Relaxed structures: amorphous SiO2/HfO2 with an oxide layer of 75% Nd and 25% Hg

Each slab has the added oxide between SiO2 below and HfO2 above. Learned potentials melted, quenched and relaxed it. DFT then relaxed only its middle, for up to 12 steps.

A slab (Hf24Hg2Nd6O107Si24), relaxed in r2SCAN:
163
Lattice="10.5 0 0 0 10.5 0 0 0 29" pbc="T T F"
O 8.712 0.802 5.103
O 0.924 1.578 5.218
O 3.571 0.845 5.27
O 9.361 3.34 5.345
O 3.072 6.178 5.259
O 2.744 3.464 5.359
O 8.337 8.736 5.545
O 6.132 10.405 5.501
Si 9.87 1.815 5.683
O 0.664 5.128 5.666
O 4.128 8.732 5.729
Si 2.43 1.911 5.787
O 8.807 6.131 5.755
Si 7.721 10.218 5.847
Si 2.249 4.91 5.907
Si 4.583 10.281 6.028
Si 9.651 4.77 6.089
Si 3.612 7.319 6.315
Si 8.448 7.494 6.585
O 4.711 6.505 7.193
O 9.931 1.533 7.286
O 7.008 7.413 7.279
O 2.352 7.602 7.325
O 2.51 1.845 7.414
O 2.392 4.998 7.532
O 7.852 10.403 7.459
O 4.439 0.126 7.631
O 9.295 4.494 7.661
O 9.434 7.773 7.863
O 7.606 2.42 7.955
O 6.715 4.896 8.043
Si 8.604 1.15 8.14
Si 6.062 6.389 8.054
Si 3.667 1.329 8.433
Si 7.96 3.932 8.414
Si 2.115 6.365 8.364
O 4.771 2.489 8.809
O 0.662 6.438 9.075
Si 9.945 7.451 9.321
O 9.088 0.742 9.609
O 5.847 6.889 9.58
O 3.012 6.414 9.733
O 2.868 0.869 9.765
O 8.355 3.883 9.98
O 10.34 8.871 9.98
Si 4.698 3.115 10.324
O 3.116 3.596 10.268
O 8.845 6.744 10.261
O 5.53 4.491 10.46
Si 9.866 10.265 10.621
O 0.396 3.553 10.744
Si 5.636 6.013 10.925
O 0.695 0.436 11.24
Si 2.297 0.794 11.271
Si 1.904 3.646 11.31
Si 9.332 3.588 11.253
Si 2.825 6.441 11.358
O 5.21 2.137 11.47
Si 8.488 6.336 11.788
O 6.886 6.212 11.928
O 4.382 6.453 11.864
O 2.06 7.76 11.887
O 8.836 10.033 11.855
O 2.08 5.119 12.006
O 3.207 10.187 11.992
O 2.161 2.222 12.133
O 8.916 2.285 12.057
O 9.206 4.953 12.196
O 8.935 7.556 12.768
Si 2.517 8.976 12.915
Si 8.257 9.055 13.05
Nd 6.72 1.446 13.1
O 6.688 9.243 13.163
O 1.33 9.744 13.683
Nd 10.193 1.052 13.811
O 3.516 8.426 14.028
O 9.014 9.569 14.364
O 8.377 2.158 14.646
O 5.725 2.747 14.62
Nd 5.625 7.455 14.79
O 7.732 6.328 15.064
Nd 9.729 7.368 15.311
O 1.246 1.637 15.546
Hg 3.966 3.547 15.467
Hg 1.091 3.645 15.468
Nd 7.551 4.052 15.668
Nd 2.632 9.999 15.838
O 0.263 5.405 15.918
O 5.239 5.424 15.991
O 4.935 9.053 16.147
O 0.711 8.889 16.217
O 9.233 3.673 17.703
O 9.327 7.227 17.701
O 6.569 7.257 17.733
O 4.021 0.367 17.82
O 4.029 3.589 17.823
O 6.558 3.624 17.75
O 1.428 0.225 17.89
O 9.417 0.221 17.914
O 6.57 0.266 17.887
O 1.285 3.647 17.898
O 1.306 7.134 18.021
O 4.06 7.203 17.974
Hf 5.355 5.566 18.072
Hf 5.403 8.986 18.096
Hf 0.198 1.884 18.213
Hf 0.206 5.435 18.166
Hf 0.247 8.97 18.197
Hf 5.448 1.925 18.302
Hf 8.017 7.231 19.3
Hf 2.801 0.209 19.449
Hf 8.025 0.183 19.378
Hf 2.738 3.68 19.425
Hf 8.02 3.718 19.358
Hf 2.737 7.164 19.448
O 6.911 5.465 19.468
O 6.933 8.942 19.57
O 1.627 1.933 19.691
O 6.918 1.984 19.691
O 1.635 5.376 19.683
O 1.689 8.97 19.659
O 9.456 2.013 19.818
O 4.174 5.369 19.808
O 9.424 5.448 19.776
O 9.421 8.907 19.833
O 4.202 9.041 19.823
O 4.195 1.956 19.889
O 3.043 0.207 21.524
O 8.296 0.201 21.522
O 3.044 3.694 21.515
O 8.298 3.712 21.514
O 3.049 7.183 21.521
O 8.301 7.212 21.513
O 0.322 0.203 21.729
O 5.568 0.204 21.718
O 0.321 3.705 21.716
O 5.573 3.703 21.702
O 0.328 7.206 21.713
O 5.574 7.199 21.704
Hf 4.452 1.955 22.005
Hf 9.709 1.955 22.007
Hf 4.453 5.45 21.999
Hf 9.709 5.458 22
Hf 4.46 8.949 22.002
Hf 9.709 8.953 22.012
Hf 1.793 0.201 23.112
Hf 7.04 0.205 23.103
Hf 1.793 3.701 23.103
Hf 7.037 3.707 23.095
Hf 1.792 7.197 23.105
Hf 7.042 7.203 23.095
O 0.642 1.956 23.537
O 3.083 1.954 23.481
O 5.89 1.96 23.528
O 8.329 1.961 23.469
O 3.082 5.441 23.475
O 0.639 5.455 23.533
O 5.888 5.454 23.524
O 8.329 5.462 23.465
O 0.644 8.947 23.542
O 3.084 8.945 23.469
O 5.893 8.951 23.526
O 8.332 8.954 23.478

A slab (Hf24Hg2Nd6O107Si24), relaxed in r2SCAN:
163
Lattice="10.5 0 0 0 10.5 0 0 0 29" pbc="T T F"
O 4.519 5.859 5.044
O 4.384 8.617 5.145
O 6.736 7.377 5.183
O 4.951 3.143 5.378
O 8.844 5.83 5.521
O 5.227 0.574 5.58
Si 5.155 7.275 5.566
O 8.979 3.137 5.72
O 2.621 10.382 5.832
O 0.638 4.596 5.977
Si 4.517 4.554 6.035
Si 8.043 7.101 6.117
Si 4.161 9.939 6.052
O 8.569 0.456 6.226
Si 9.541 4.578 6.236
O 9.036 8.365 6.179
O 1.422 2.11 6.287
Si 5.426 1.963 6.395
Si 8.461 1.982 6.742
O 3.075 4.313 6.728
Si 1.624 3.633 6.842
Si 1.598 0.597 6.868
O 6.899 2.22 6.961
Si 9.264 9.726 7.016
O 5.689 4.797 7.141
O 0.322 10.137 7.061
O 5.017 7.252 7.193
O 7.51 6.721 7.615
O 4.508 1.939 7.749
O 4.37 9.854 7.691
O 9.303 4.631 7.87
Si 6.006 6.187 7.914
O 9.339 2.092 8.123
O 2.257 0.732 8.347
O 1.1 3.578 8.395
Si 3.866 0.668 8.533
O 8.564 9.489 8.483
Si 10.008 3.449 8.755
O 5.485 6.178 9.439
O 4.505 0.522 10.048
Si 8.517 9.826 10.061
O 7.137 0.177 10.266
O 9.758 3.423 10.322
O 3.268 7.67 10.466
O 5.648 8.554 10.5
O 9.757 0.226 10.567
Si 4.813 7.157 10.558
Si 5.718 10.12 10.819
O 8.403 8.449 10.889
O 1.628 9.667 10.955
O 9.855 6.303 11.327
O 1.089 1.842 11.542
Si 0.545 0.244 11.553
Si 0.215 3.226 11.591
O 1.253 4.506 11.697
Si 2.481 8.46 11.662
O 4.857 6.351 11.947
Si 8.652 7.238 11.937
Hg 5.489 2.178 12.121
O 7.403 6.22 12.115
Si 0.621 5.923 12.259
O 5.602 0.031 12.397
O 1.515 7.277 12.359
Si 6.029 5.626 12.844
O 9.831 3.295 12.94
O 5.946 3.984 12.86
O 3.187 9.019 12.988
O 0.203 10.367 13.049
O 9.089 7.813 13.375
O 4.171 1.811 13.838
O 0.186 5.628 13.812
O 3.37 4.67 13.931
Nd 2.09 2.764 14.152
Si 9.783 4.278 14.297
O 5.898 6.217 14.346
Nd 0.824 8.74 14.418
Nd 4.58 10.094 14.628
O 8.356 4.712 14.845
Hg 3.271 6.457 14.849
Nd 5.375 3.314 15.149
O 1.971 0.407 15.187
O 6.541 1.212 15.23
Nd 7.918 7.001 15.255
O 0.216 3.532 15.377
O 2.952 8.275 15.72
O 6.615 8.993 15.837
O 9.506 8.76 15.881
O 3.275 2.975 16.033
Hf 7.996 0.148 16.085
O 9.944 0.923 16.105
Si 0.993 0.567 16.447
O 1.101 9.722 17.396
O 7.821 1.572 17.614
O 1.422 1.666 17.596
Nd 9.88 3.169 17.605
O 8.137 7.085 17.596
O 4.571 9.679 17.584
O 7.886 4.341 17.689
O 1.39 4.356 17.744
O 4.873 4.378 17.664
O 4.667 7.144 17.713
O 1.111 7.195 17.762
O 4.814 1.884 17.921
Hf 2.94 8.34 17.872
O 8.113 9.607 17.865
Hf 3.05 3.224 18.013
Hf 9.874 8.364 17.971
Hf 6.275 8.488 17.971
Hf 6.408 3.178 18.374
Hf 1.195 5.72 19.233
Hf 8.168 5.758 19.24
Hf 4.572 0.454 19.273
Hf 4.703 5.798 19.277
Hf 1.146 0.52 19.388
Hf 8.183 0.5 19.388
O 9.904 4.716 19.356
O 2.802 9.819 19.368
O 10 9.812 19.429
O 3.05 4.649 19.537
O 6.303 9.878 19.471
O 9.887 1.834 19.642
O 2.953 7.169 19.648
O 2.868 1.894 19.719
O 6.433 7.191 19.651
O 9.807 7.19 19.684
O 6.405 4.629 19.758
O 6.535 1.86 19.865
O 1.172 0.762 21.415
O 4.665 0.76 21.417
O 8.159 0.76 21.417
O 1.169 6.018 21.39
O 4.662 6.014 21.395
O 8.161 6.015 21.391
O 1.169 3.289 21.6
O 4.664 3.287 21.611
O 8.165 3.286 21.606
O 1.171 8.545 21.589
O 4.674 8.543 21.592
O 8.169 8.544 21.59
Hf 2.916 2.171 21.903
Hf 6.414 2.172 21.904
Hf 9.917 2.174 21.898
Hf 2.921 7.426 21.87
Hf 6.419 7.425 21.873
Hf 9.919 7.429 21.869
Hf 1.168 4.767 22.979
Hf 4.665 4.767 22.986
Hf 8.166 4.766 22.982
Hf 1.172 10.005 22.993
Hf 4.671 10.004 22.996
Hf 8.169 10.004 22.994
O 2.914 6.058 23.348
O 6.414 6.059 23.349
O 9.916 6.058 23.341
O 2.918 0.798 23.377
O 6.414 0.801 23.378
O 9.918 0.8 23.368
O 2.913 3.616 23.423
O 6.416 3.619 23.421
O 9.919 3.619 23.416
O 2.922 8.855 23.407
O 6.423 8.855 23.412
O 9.921 8.856 23.407

A slab (Hf24Hg2Nd6O107Si24), relaxed in r2SCAN:
163
Lattice="10.5 0 0 0 10.5 0 0 0 29" pbc="T T F"
O 7.79 6.24 5.08
O 4.939 6.402 5.132
O 10.41 6.859 5.07
O 6.233 4.165 5.305
O 9.533 4.225 5.41
O 0.733 9.463 5.441
O 2.525 7.428 5.455
O 2.498 0.951 5.62
Si 6.339 5.727 5.635
O 10.414 1.648 5.727
O 7.831 2.153 5.702
Si 9.263 5.832 5.663
Si 0.988 7.881 5.791
O 5.089 1.95 5.864
Si 1.001 0.464 6.068
Si 9.294 2.764 6.136
Si 6.422 2.822 6.173
Si 3.802 6.824 6.247
Si 3.625 1.691 6.532
O 2.949 3.075 7.018
O 6.349 5.993 7.242
O 4.55 7.909 7.212
O 3.467 5.588 7.28
O 9.305 6.053 7.287
O 0.857 7.606 7.393
O 1.061 4.887 7.63
O 0.977 0.293 7.674
O 7.126 8.416 7.717
O 3.947 0.714 7.765
O 9.174 3.035 7.76
O 6.599 3.22 7.76
Si 2.572 4.368 7.893
Si 5.906 7.375 7.947
Si 0.24 6.236 8.023
O 9.079 9.995 8.405
O 6.504 0.295 8.51
Si 7.905 3.385 8.737
Si 7.565 9.588 8.736
Si 0.045 0.025 8.957
Si 4.953 0.714 9.067
O 2.875 4.087 9.432
O 8.15 4.807 9.45
O 5.787 7.071 9.543
O 4.888 2.282 9.623
O 10.401 6.196 9.609
O 10.481 1.389 9.861
O 7.991 2.266 9.935
O 0.927 9.543 9.905
O 7.579 8.915 10.25
O 4.319 10.258 10.183
Si 3.862 3.249 10.428
Si 9.265 5.335 10.645
Si 6.878 7.47 10.675
Si 9.399 2.25 10.763
O 9.85 3.792 10.967
Hg 0.589 7.706 11.042
O 8.115 6.533 11.09
O 2.964 2.336 11.435
O 4.536 4.356 11.418
Nd 2.485 0.141 11.46
O 10.15 5.964 12.053
Hg 4.288 6.4 12.123
O 6.111 7.791 12.069
O 9.339 1.444 12.165
O 6.94 0.498 12.706
O 0.491 9.266 12.712
Nd 7.781 9.104 13.173
Si 8.077 1.52 13.297
O 1.462 4.402 13.308
O 7.736 3.081 13.545
Nd 3.519 3.497 13.533
Si 0.395 5.543 13.484
O 3.27 0.139 13.563
O 1.199 6.961 13.854
Si 0.615 8.469 14.131
O 4.404 5.634 14.169
O 9.713 5.372 14.643
O 8.538 0.805 14.741
O 9.61 8.302 14.766
Si 3.124 9.824 14.948
O 6.949 7.777 14.952
O 5.238 2.629 15.105
O 4.075 8.501 15.065
O 1.554 9.309 15.142
Hf 5.179 6.921 15.459
Hf 8.554 6.689 15.63
Nd 8.044 3.083 15.744
O 2.469 3.269 15.718
O 10.347 2.376 16.117
O 7.05 5.354 16.081
O 3.391 0.335 16.2
Hf 4.109 2.345 16.544
Si 1.216 2.926 16.706
Nd 9.745 0.235 17.119
O 4.974 6.441 17.365
O 9.194 6.784 17.446
O 7.757 1.534 17.672
O 1.95 1.821 17.709
O 4.915 3.735 17.855
O 0.966 4.028 17.874
O 8.003 9.351 17.954
O 8.336 4.186 18.131
Hf 6.446 5.104 18.109
O 4.746 9.356 18.124
O 1.178 9.607 18.069
O 4.742 1.288 18.171
Hf 2.996 10.465 18.395
Hf 6.434 0.063 18.537
Hf 10.266 5.533 18.651
O 1.461 6.628 18.67
O 10.042 1.652 19.15
O 6.826 6.668 19.278
Hf 8.312 2.644 19.501
Nd 4.646 7.592 19.46
Hf 1.325 2.692 19.643
Hf 8.236 8.104 19.6
Hf 0.972 8.27 19.635
Hf 4.708 2.713 19.706
O 2.903 1.339 19.929
O 6.557 1.501 19.943
O 6.339 4.067 20
O 9.798 6.856 20.036
O 2.849 9.091 20.023
O 2.989 3.926 20.079
O 10.062 4.039 20.121
O 6.515 9.236 20.11
O 9.822 9.384 20.104
O 1.189 2.856 21.753
O 4.687 2.854 21.753
O 8.188 2.855 21.754
O 1.186 8.105 21.754
O 4.689 8.105 21.756
O 8.188 8.105 21.756
O 1.189 0.13 21.949
O 4.691 0.13 21.948
O 1.192 5.38 21.946
O 4.688 5.38 21.949
O 8.188 0.129 21.953
O 8.189 5.378 21.953
Hf 2.939 4.266 22.238
Hf 6.437 4.267 22.238
Hf 9.94 4.266 22.237
Hf 2.939 9.517 22.238
Hf 6.438 9.516 22.242
Hf 9.939 9.516 22.241
Hf 1.19 1.603 23.336
Hf 4.689 1.601 23.336
Hf 8.189 1.601 23.338
Hf 1.19 6.85 23.336
Hf 4.688 6.851 23.338
Hf 8.19 6.851 23.339
O 2.939 2.894 23.709
O 6.435 2.893 23.708
O 9.94 2.893 23.707
O 2.935 8.144 23.708
O 6.438 8.143 23.714
O 9.939 8.141 23.711
O 2.94 0.454 23.763
O 6.438 0.454 23.767
O 9.94 0.453 23.763
O 2.94 5.703 23.765
O 6.437 5.704 23.762
O 9.942 5.701 23.762

A slab (Hf24Hg2Nd6O107Si24), relaxed in r2SCAN:
163
Lattice="10.5 0 0 0 10.5 0 0 0 29" pbc="T T F"
O 7.074 5.351 5.116
O 8.519 3.264 5.187
O 4.987 6.878 5.276
O 9.658 9.838 5.308
O 0.181 1.954 5.456
O 0.359 4.674 5.468
O 2.232 6.563 5.546
O 10.15 7.222 5.479
O 5.812 2.971 5.554
O 3.707 4.437 5.591
O 7.643 7.976 5.557
Si 7.146 3.866 5.785
Si 6.57 6.749 5.767
Si 9.993 3.36 5.879
Si 3.713 6.039 5.939
Si 0.732 6.16 6.048
Si 9.18 8.419 5.984
Si 0.029 0.477 6.107
O 3.584 1.677 6.199
Si 4.358 3.107 6.288
O 1.559 10.446 6.316
Si 2.772 0.63 7.158
O 7.267 3.893 7.409
O 6.54 6.491 7.355
O 9.819 3.483 7.49
O 3.912 6.239 7.543
O 9.779 0.637 7.552
O 9.44 8.628 7.603
O 0.684 6.24 7.678
O 3.672 9.899 7.759
O 4.418 3.445 7.859
O 2.139 1.494 8.386
Si 8.556 4.02 8.364
Si 5.299 6.483 8.367
Si 9.726 9.904 8.628
O 8.817 5.601 8.687
O 5.364 8.038 8.862
Si 10.321 6.085 9.044
Si 4.335 9.25 9.117
O 0.754 9.932 9.25
Si 4.401 4.031 9.344
O 5.368 5.358 9.505
Si 1.509 0.795 9.743
O 8.264 3.205 9.724
O 8.588 9.93 9.762
O 2.94 4.382 9.881
O 0.381 4.824 9.945
O 10.285 7.394 9.993
O 5.015 10.448 10.013
O 3.257 8.541 10.114
O 5.067 2.938 10.304
O 0.35 1.574 10.576
O 2.678 0.682 10.85
Si 1.758 4.973 10.803
O 1.879 6.588 10.992
Si 8.166 3.563 11.277
Si 4.173 0.314 11.376
Si 8.671 9.545 11.353
Si 0.572 7.65 11.463
Si 3.386 8.179 11.718
O 10.234 9.175 11.68
O 8.034 5.066 11.753
Si 5.363 2.896 11.885
Si 10.159 1.495 12.032
O 6.992 2.622 11.957
O 7.574 8.603 11.987
O 8.737 0.574 12.078
O 9.492 3.012 12.098
O 1.692 4.352 12.278
O 4.252 6.946 12.277
O 4.164 9.512 12.323
O 4.736 1.481 12.354
O 1.893 8.446 12.367
O 5.097 4.213 12.718
O 10.349 6.968 12.733
Nd 6.617 6.61 12.76
O 0.428 1.137 13.375
Nd 9.98 4.946 13.48
Hg 7.886 1.745 13.834
Nd 3.314 5.263 13.785
Nd 0.53 9.259 14.098
O 8.209 6.014 14.524
O 1.245 5.507 14.839
O 3.016 3.206 14.936
O 5.514 6.24 14.87
O 9.177 2.897 15.051
O 1.684 10.462 15.525
Nd 1.153 2.134 15.709
Hg 4.674 3.197 15.951
Hf 7.056 6.316 16.097
O 0.489 8.122 16.095
O 7.538 8.247 16.373
Hf 0.762 6.222 16.612
O 6.441 3.669 16.654
Hf 8.345 2.751 16.906
O 0.188 4.225 17.161
O 9.946 1.469 17.34
O 7.239 1.044 17.397
O 8.191 4.858 17.41
O 2.451 6.473 17.516
O 2.448 1.413 17.687
Nd 1.617 9.609 17.669
Hf 7.778 9.528 17.826
O 6.057 6.373 18.015
O 9.906 6.572 18.189
O 9.752 9.631 18.543
O 5.961 9.623 18.649
Hf 6.624 4.575 18.783
O 8.494 2.967 18.995
Hf 9.91 4.58 18.992
O 5.459 2.977 19.05
Hf 9.767 1.266 19.346
O 3.908 8.288 19.253
Hf 6.048 1.121 19.371
O 7.8 8.159 19.41
Hf 2.448 1.901 19.542
O 0.651 2.918 19.534
Hf 2.687 6.752 19.483
Hf 5.756 7.662 19.551
O 1.241 8.215 19.572
Hf 9.807 7.811 19.683
O 1.112 0.439 19.91
O 7.939 0.475 19.988
O 4.211 0.7 19.992
O 8.032 5.366 20.009
O 0.918 5.578 20.025
O 4.516 5.782 19.989
O 2.671 1.641 21.617
O 6.177 1.638 21.617
O 9.674 1.641 21.62
O 2.671 6.892 21.619
O 6.176 6.888 21.614
O 9.677 6.889 21.614
O 2.675 4.362 21.814
O 6.175 4.361 21.807
O 9.675 4.361 21.816
O 2.674 9.614 21.816
O 6.176 9.61 21.81
O 9.674 9.612 21.811
Hf 0.923 0.228 22.103
Hf 4.425 0.226 22.099
Hf 7.925 0.228 22.101
Hf 0.925 5.478 22.102
Hf 4.425 5.476 22.098
Hf 7.925 5.476 22.097
Hf 2.675 2.89 23.203
Hf 6.175 2.89 23.2
Hf 9.674 2.89 23.206
Hf 2.674 8.14 23.204
Hf 6.175 8.139 23.2
Hf 9.674 8.139 23.2
O 0.924 1.595 23.578
O 4.424 1.593 23.572
O 7.925 1.595 23.576
O 0.925 4.038 23.63
O 4.426 4.035 23.625
O 7.921 4.038 23.627
O 0.922 6.845 23.577
O 4.426 6.843 23.573
O 7.926 6.844 23.57
O 0.922 9.288 23.628
O 4.425 9.285 23.627
O 7.923 9.287 23.627

A slab (Hf24Hg2Nd6O107Si24), relaxed in r2SCAN:
163
Lattice="10.5 0 0 0 10.5 0 0 0 29" pbc="T T F"
O 1.726 0.815 5.132
O 8.563 4.352 5.185
O 4.494 1.259 5.33
O 8.873 7.211 5.265
O 9.904 9.843 5.253
O 7.326 1.817 5.456
O 9.898 2.016 5.49
O 2.766 3.223 5.513
O 5.592 3.574 5.737
Si 0.227 0.651 5.794
Si 2.967 1.622 5.824
Si 8.208 5.837 5.841
O 6.58 5.995 5.794
Si 8.563 2.838 5.871
Si 5.797 2.002 5.998
O 1.761 5.754 6.018
Si 9.53 8.482 6.08
Si 2.728 4.519 6.466
Si 5.654 4.928 6.602
O 0.451 7.987 6.634
O 4.114 5.325 6.728
Si 1.43 6.865 7.169
O 8.553 8.902 7.294
O 0.432 0.506 7.41
O 2.876 1.287 7.418
O 8.64 5.703 7.412
O 8.455 3.114 7.485
O 5.712 1.647 7.569
O 2.737 7.598 7.799
O 2.188 3.916 7.882
O 6.353 4.644 8.049
Si 7.969 4.474 8.259
Si 1.719 0.686 8.393
O 0.811 6.047 8.421
O 6.681 10.021 8.712
Si 8.082 9.222 8.791
Si 5.962 0.94 8.992
O 2.198 9.825 8.987
Si 1.606 4.811 9.117
Si 2.594 8.304 9.262
O 7.626 7.773 9.423
O 1.368 1.583 9.714
O 8.382 4.584 9.788
O 9.215 9.833 9.774
O 4.716 0.421 9.909
O 6.808 1.948 9.938
O 4.067 8.344 9.916
O 0.55 3.989 10.043
O 2.828 5.164 10.157
O 1.553 7.704 10.269
Si 4.64 9.549 10.804
Si 1.002 2.65 10.865
Si 7.169 7.694 10.965
Si 8.022 4.862 11.333
O 6.894 6.128 11.342
O 6.025 8.79 11.306
Si 9.115 9.872 11.422
Si 7.121 1.87 11.551
O 8.21 0.661 11.72
O 2.342 3.147 11.716
Si 2.94 4.729 11.737
O 8.425 8.358 11.799
Nd 0.28 7.152 11.928
O 10.451 2.186 11.979
O 7.532 3.431 11.95
O 9.188 5.472 12.236
O 3.883 9.946 12.194
O 4.426 4.344 12.293
O 10.459 9.64 12.251
O 5.908 1.433 12.467
O 2.164 5.754 12.705
Nd 3.943 2.038 13.337
Hg 5.622 5.345 13.617
Si 10.331 2.179 13.657
Hg 5.195 9.468 13.701
O 9.159 1.209 14.21
O 1.232 1.408 14.168
O 10.226 3.667 14.214
O 0.103 7.265 14.196
Nd 0.167 9.638 14.629
Nd 9.158 5.547 14.738
O 6.928 6.328 14.863
O 5.478 2.605 15.006
O 2.924 3.581 15.007
O 2.351 8.65 15.074
Nd 2.171 6.15 15.183
O 6.414 9.239 15.242
O 3.595 0.52 15.311
Nd 7.365 1.066 15.775
O 4.531 5.74 15.835
Hf 2.115 2.033 15.983
Si 3.154 9.627 16.092
Hf 5.912 7.484 16.318
O 9.232 9.887 16.304
O 0.214 5.66 16.426
Hf 4.88 3.795 16.495
O 0.435 2.302 16.9
O 4.25 8.715 16.879
O 6.787 3.282 17.089
O 2.056 10.373 17.102
O 3.248 2.898 17.435
O 7.464 7.784 17.499
O 2.28 6.898 17.57
O 7.191 0.14 17.847
Hf 0.592 6.174 18.23
O 5.314 6.576 18.165
Hf 9.04 9.521 18.217
O 10.009 7.791 18.509
O 8.977 3.552 18.682
O 5.004 3.985 18.744
O 1.208 4.256 18.734
Hf 0.068 2.553 18.781
O 10.461 0.423 18.879
O 4.138 0.587 18.966
Hf 3.641 7.382 19.018
Hf 2.165 0.116 19.137
Hf 7.01 3.612 19.11
Hf 3.134 3.717 19.332
Hf 6.788 7.297 19.381
Hf 5.981 0.066 19.459
O 5.189 8.633 19.607
O 2.423 8.82 19.834
O 7.107 1.82 19.93
O 2.059 2.026 19.872
O 7.46 5.476 19.877
O 2.977 5.657 19.884
O 7.714 9.072 19.89
O 0.99 0.177 21.556
O 6.239 0.178 21.562
O 0.992 3.677 21.555
O 6.242 3.677 21.561
O 0.99 7.178 21.556
O 6.24 7.179 21.561
O 3.518 0.178 21.756
O 8.767 0.179 21.759
O 3.521 3.678 21.755
O 8.769 3.679 21.758
O 3.519 7.177 21.755
O 8.767 7.181 21.759
Hf 2.407 1.928 22.039
Hf 7.656 1.929 22.047
Hf 2.408 5.426 22.04
Hf 7.658 5.429 22.045
Hf 2.406 8.927 22.04
Hf 7.654 8.929 22.048
Hf 4.99 0.177 23.146
Hf 10.243 0.178 23.143
Hf 4.993 3.676 23.145
Hf 10.245 3.678 23.143
Hf 4.991 7.176 23.145
Hf 10.243 7.178 23.143
O 1.038 1.929 23.511
O 6.287 1.927 23.518
O 1.039 5.426 23.511
O 6.287 5.427 23.515
O 1.038 8.928 23.514
O 6.286 8.928 23.52
O 3.846 1.929 23.568
O 9.098 1.929 23.572
O 3.847 5.428 23.569
O 9.099 5.43 23.571
O 3.845 8.928 23.567
O 9.098 8.93 23.572

A slab (Hf24Hg2Nd6O107Si24), relaxed in r2SCAN:
163
Lattice="10.5 0 0 0 10.5 0 0 0 29" pbc="T T F"
O 9.453 1.031 5.123
O 2.692 1.472 5.136
O 0.976 9.902 5.115
O 9.105 8.671 5.322
O 3.424 9.337 5.308
O 3.265 4.152 5.358
O 4.354 6.725 5.381
O 8.498 3.562 5.505
Si 9.963 10.041 5.635
Si 2.359 10.477 5.73
O 0.69 3.065 5.754
O 5.934 4.643 5.793
O 8.193 6.123 5.849
Si 9.647 2.476 5.918
Si 2.338 2.895 5.886
Si 4.397 5.188 5.996
Si 4.208 8.184 6.128
Si 7.524 4.675 6.233
O 5.645 8.907 6.407
Si 8.807 7.499 6.455
O 10.143 7.243 7.318
O 9.979 10.101 7.257
O 2.252 0.192 7.362
O 2.799 2.696 7.442
O 9.347 2.107 7.481
O 3.351 7.867 7.481
O 7.481 0.161 7.609
O 3.961 5.355 7.565
O 7.769 8.031 7.562
Si 6.704 9.219 7.592
O 7.533 4.379 7.82
Si 9.003 0.622 8.038
Si 2.952 1.328 8.307
Si 3.072 6.487 8.317
O 1.5 6.109 8.45
O 4.458 0.77 8.571
Si 0.047 6.717 8.748
O 5.99 9.207 9.043
O 9.497 5.621 9.238
Si 8.1 4.732 9.354
O 8.849 0.612 9.599
O 2.205 1.474 9.725
O 0.231 8.039 9.677
O 3.628 6.751 9.824
Si 5.04 10.285 9.761
O 6.925 5.732 9.923
O 8.38 3.658 10.505
O 4.058 9.307 10.638
O 5.736 0.824 10.808
Si 4.126 7.689 11.046
Si 9.197 0.624 11.133
Si 1.577 0.995 11.124
Si 0.334 8.781 11.082
O 1.531 9.861 11.181
O 0.041 1.496 11.251
Si 6.865 6.334 11.417
O 5.686 7.434 11.422
O 9.495 9.59 11.505
O 8.3 7.062 11.691
O 8.03 1.2 12.109
O 0.41 7.589 12.184
Si 6.365 1.094 12.26
O 2.414 1.644 12.341
O 3.312 7.359 12.402
O 6.68 5.257 12.617
Si 9.432 7.092 12.82
Nd 8.756 3.663 12.859
O 6.029 2.433 13.116
O 6.066 10.371 13.297
O 0.272 2.868 13.434
O 9.858 5.684 13.435
Si 1.814 2.58 13.582
Hg 4.241 9.419 13.591
O 2.68 3.977 13.752
O 9.163 8.257 13.897
Nd 4.986 4.525 13.993
Nd 1.766 6.59 14.044
O 2.461 9.005 14.618
O 2.232 1.768 14.953
Nd 6.52 1.31 15.334
O 8.066 3.093 15.261
O 3.478 5.82 15.383
O 6.049 7.52 15.615
Hf 9.729 8.795 15.648
O 7.752 9.742 15.871
Hf 2.482 0.012 15.988
O 4.491 0.366 16.027
O 5.057 3.315 15.966
O 0.482 7.313 16
O 0.248 4.039 16.142
O 0.291 10.417 16.198
Nd 2.444 3.822 16.426
Si 7.115 8.344 16.46
Hf 9.067 3.686 16.909
O 8.561 7.623 16.875
Nd 4.263 7.164 17.087
O 2.931 9.065 17.461
O 1.898 1.374 17.707
O 6.772 1.837 17.718
O 7.194 4.873 17.654
O 1.732 5.725 17.805
Hf 5.62 3.601 17.868
O 6.375 8.638 17.906
Hg 4.952 0.072 18.15
Hf 0.035 6.835 18.058
Hf 0.075 0.358 18.214
O 9.402 2.139 18.239
O 4.17 4.988 18.176
O 0.481 8.834 18.342
O 9.563 5.046 18.475
O 4.324 2.483 18.91
O 8.813 10.309 19.083
Hf 7.737 1.586 19.447
O 3.655 7.29 19.401
Hf 2.354 8.811 19.443
Hf 2.666 5.48 19.541
Hf 7.86 5.477 19.511
O 8.986 7.26 19.485
Hf 2.675 1.739 19.588
Hf 7.609 8.695 19.572
O 3.601 10.397 19.824
O 6.882 3.532 19.891
O 1.756 3.576 19.922
O 6.527 0.045 20.036
O 1.088 0.228 19.99
O 1.189 6.946 19.986
O 6.531 6.951 20.021
O 2.463 8.79 21.649
O 2.465 1.791 21.654
O 7.716 1.79 21.655
O 2.465 5.285 21.652
O 7.714 5.287 21.657
O 7.712 8.788 21.654
O 5.187 1.786 21.843
O 10.437 1.793 21.85
O 5.186 5.283 21.848
O 10.435 5.289 21.848
O 5.185 8.784 21.846
O 10.435 8.79 21.85
Hf 1.051 0.041 22.136
Hf 6.302 0.036 22.136
Hf 1.054 3.541 22.138
Hf 6.304 3.535 22.137
Hf 1.049 7.039 22.133
Hf 6.3 7.035 22.137
Hf 3.719 1.784 23.237
Hf 8.968 1.79 23.241
Hf 3.716 5.282 23.238
Hf 8.967 5.287 23.241
Hf 3.714 8.784 23.235
Hf 8.964 8.788 23.24
O 2.421 0.036 23.609
O 7.67 0.039 23.612
O 2.424 3.539 23.613
O 7.673 3.538 23.613
O 2.42 7.04 23.605
O 7.669 7.041 23.612
O 4.863 0.035 23.659
O 10.112 0.04 23.661
O 4.866 3.531 23.662
O 10.116 3.541 23.666
O 4.861 7.033 23.661
O 10.112 7.037 23.662
